Relaxed structures: Fm-3m RbI(110) on Ibam Ba2ZnSb2(010)

4 cells of RbI(110) on 3 of Ba2ZnSb2(010), with [001] along [100]; the film is strained by +1.0% and −1.5% in the plane and −0.5% along its normal. The learned potential PET-MAD placed the film on the substrate, for up to three pairs of terminations. DFT then relaxed up to 6 Å on each side of the interface, with the rest of the substrate held and the rest of the film rigid, and the same atoms of each slab alone.

The interface (48 Ba, 28 I, 28 Rb, 48 Sb and 24 Zn atoms), relaxed in r2SCAN+rVV10:
176
Lattice="0 7.2047 0 -20.9052 0 0 0 0 57.6" pbc="T T F"
Ba -17.415 1.533 7.041
Ba -10.447 1.533 7.041
Ba -3.479 1.533 7.041
Ba -20.902 5.69 7.039
Ba -13.934 5.69 7.039
Ba -6.965 5.69 7.039
Sb -20.901 2.134 7.386
Sb -13.932 2.134 7.386
Sb -6.964 2.134 7.386
Sb -17.417 5.096 7.385
Sb -10.448 5.096 7.385
Sb -3.48 5.096 7.385
Zn -19.158 3.612 8.956
Zn -15.676 3.614 8.958
Zn -12.19 3.612 8.956
Zn -8.707 3.614 8.958
Zn -5.222 3.612 8.956
Zn -1.739 3.614 8.958
Sb -17.415 2.128 10.474
Sb -10.446 2.128 10.474
Sb -3.478 2.128 10.474
Sb -20.9 5.089 10.475
Sb -13.931 5.089 10.475
Sb -6.963 5.089 10.475
Ba -20.899 1.453 10.884
Ba -13.93 1.453 10.884
Ba -6.962 1.453 10.884
Ba -17.419 5.762 10.888
Ba -10.451 5.762 10.888
Ba -3.482 5.762 10.888
Ba -17.421 2.139 14.055
Ba -10.453 2.139 14.055
Ba -3.484 2.139 14.055
Ba -13.937 5.066 14.055
Ba -6.968 5.066 14.055
Ba 0 5.066 14.055
Sb -13.937 1.48 14.429
Sb -6.968 1.48 14.429
Sb 0 1.48 14.429
Sb -17.421 5.725 14.429
Sb -10.453 5.725 14.429
Sb -3.484 5.725 14.429
Zn -19.163 0 15.994
Zn -15.679 0 15.994
Zn -12.195 0 15.994
Zn -8.71 0 15.994
Zn -5.226 0 15.994
Zn -1.742 0 15.994
Sb -17.421 1.48 17.56
Sb -10.453 1.48 17.56
Sb -3.484 1.48 17.56
Sb -13.937 5.725 17.56
Sb -6.968 5.725 17.56
Sb 0 5.725 17.56
Ba -13.937 2.139 17.933
Ba -6.968 2.139 17.933
Ba 0 2.139 17.933
Ba -17.421 5.066 17.933
Ba -10.453 5.066 17.933
Ba -3.484 5.066 17.933
Ba -17.421 1.464 21.142
Ba -10.453 1.464 21.142
Ba -3.484 1.464 21.142
Ba -13.937 5.741 21.142
Ba -6.968 5.741 21.142
Ba 0 5.741 21.142
Sb -13.937 2.123 21.516
Sb -6.968 2.123 21.516
Sb 0 2.123 21.516
Sb -17.421 5.082 21.516
Sb -10.453 5.082 21.516
Sb -3.484 5.082 21.516
Zn -19.163 3.602 23.081
Zn -15.679 3.602 23.081
Zn -12.195 3.602 23.081
Zn -8.71 3.602 23.081
Zn -5.226 3.602 23.081
Zn -1.742 3.602 23.081
Sb -17.421 2.123 24.647
Sb -10.453 2.123 24.647
Sb -3.484 2.123 24.647
Sb -13.937 5.082 24.647
Sb -6.968 5.082 24.647
Sb 0 5.082 24.647
Ba -13.937 1.464 25.02
Ba -6.968 1.464 25.02
Ba 0 1.464 25.02
Ba -17.421 5.741 25.02
Ba -10.453 5.741 25.02
Ba -3.484 5.741 25.02
Ba -10.448 2.091 28.236
Ba -3.491 2.086 28.239
Ba -17.422 2.16 28.212
Ba -6.969 5.045 28.212
Ba -20.901 5.114 28.236
Ba -13.943 5.118 28.238
Sb -6.968 1.439 28.565
Sb -13.918 1.536 28.601
Sb -0.023 1.53 28.598
Sb -10.475 5.675 28.597
Sb -3.465 5.668 28.601
Sb -17.42 5.766 28.564
Zn -19.172 0.048 30.151
Zn -12.197 0.003 30.2
Zn -15.671 0.051 30.156
Zn -8.719 7.157 30.15
Zn -5.219 7.153 30.156
Zn -1.745 7.201 30.201
Sb -17.424 1.514 31.7
Sb -6.972 5.692 31.701
Sb -3.515 1.35 31.795
Sb -10.421 1.361 31.785
Sb -20.874 5.844 31.786
Sb -13.967 5.854 31.795
Ba -6.971 2.115 31.99
Ba 0.001 2.245 32.008
Ba -13.937 2.252 32.013
Ba -10.452 4.96 32.009
Ba -3.485 4.951 32.014
Ba -17.423 5.091 31.992
Rb -12.142 0.022 35.1
I -12.158 3.622 35.088
I -1.706 3.592 35.088
Rb -1.699 7.193 35.098
Rb -17.361 0.565 35.288
Rb -6.906 6.662 35.284
I -6.904 3.067 35.374
I -17.358 4.159 35.377
I -20.033 0.217 37.712
I -14.7 0.233 37.721
Rb -9.582 3.414 37.724
Rb -4.247 3.406 37.739
Rb -20.036 3.815 37.724
Rb -14.699 3.831 37.738
I -9.576 7.013 37.714
I -4.25 7.004 37.722
Rb -17.365 0.02 40.288
Rb -12.139 0.02 40.288
Rb -6.913 0.02 40.288
Rb -1.686 0.02 40.288
I -17.365 3.623 40.288
I -12.139 3.623 40.288
I -6.913 3.623 40.288
I -1.686 3.623 40.288
I -19.979 0.02 42.862
I -14.752 0.02 42.862
I -9.526 0.02 42.862
I -4.3 0.02 42.862
Rb -19.979 3.623 42.862
Rb -14.752 3.623 42.862
Rb -9.526 3.623 42.862
Rb -4.3 3.623 42.862
Rb -17.365 0.02 45.436
Rb -12.139 0.02 45.436
Rb -6.913 0.02 45.436
Rb -1.686 0.02 45.436
I -17.365 3.623 45.436
I -12.139 3.623 45.436
I -6.913 3.623 45.436
I -1.686 3.623 45.436
Rb -19.975 3.626 48.044
Rb -14.749 3.626 48.044
Rb -9.523 3.626 48.044
Rb -4.296 3.626 48.044
I -19.98 0.025 48.054
I -14.754 0.025 48.054
I -9.527 0.025 48.054
I -4.301 0.025 48.054
Rb -17.364 0.021 50.488
Rb -12.138 0.021 50.488
Rb -6.911 0.021 50.488
Rb -1.685 0.021 50.488
I -17.364 3.627 50.559
I -12.138 3.627 50.559
I -6.912 3.627 50.559
I -1.685 3.627 50.559

The strained slab of Fm-3m RbI(110) alone (28 I and 28 Rb atoms), relaxed in r2SCAN+rVV10:
56
Lattice="0 7.2047 0 -20.9052 0 0 0 0 28.8" pbc="T T F"
I -17.351 3.626 6.708
I -12.137 3.631 6.699
I -6.9 3.668 6.705
I -1.687 3.664 6.704
Rb -17.35 0.019 6.783
Rb -12.132 0.025 6.781
Rb -6.9 0.061 6.782
Rb -1.683 0.061 6.785
I -19.974 0.037 9.221
I -14.744 0.033 9.227
I -9.52 0.034 9.221
I -4.296 0.052 9.229
Rb -19.97 3.639 9.206
Rb -14.742 3.635 9.217
Rb -9.517 3.633 9.205
Rb -4.293 3.652 9.218
Rb -17.359 0.035 11.83
Rb -12.133 0.035 11.83
Rb -6.906 0.035 11.83
Rb -1.68 0.035 11.83
I -17.359 3.637 11.83
I -12.133 3.637 11.83
I -6.906 3.637 11.83
I -1.68 3.637 11.83
I -19.972 0.035 14.404
I -14.746 0.035 14.404
I -9.52 0.035 14.404
I -4.293 0.035 14.404
Rb -19.972 3.637 14.404
Rb -14.746 3.637 14.404
Rb -9.52 3.637 14.404
Rb -4.293 3.637 14.404
Rb -17.359 0.035 16.978
Rb -12.133 0.035 16.978
Rb -6.906 0.035 16.978
Rb -1.68 0.035 16.978
I -17.359 3.637 16.978
I -12.133 3.637 16.978
I -6.906 3.637 16.978
I -1.68 3.637 16.978
I -19.974 0.039 19.596
I -14.747 0.039 19.596
I -9.521 0.039 19.596
I -4.295 0.039 19.596
Rb -19.969 3.64 19.586
Rb -14.742 3.64 19.586
Rb -9.516 3.64 19.586
Rb -4.29 3.64 19.586
Rb -17.358 0.035 22.03
Rb -12.131 0.035 22.03
Rb -6.905 0.035 22.03
Rb -1.679 0.035 22.03
I -17.358 3.641 22.101
I -12.132 3.641 22.101
I -6.905 3.641 22.101
I -1.679 3.641 22.101
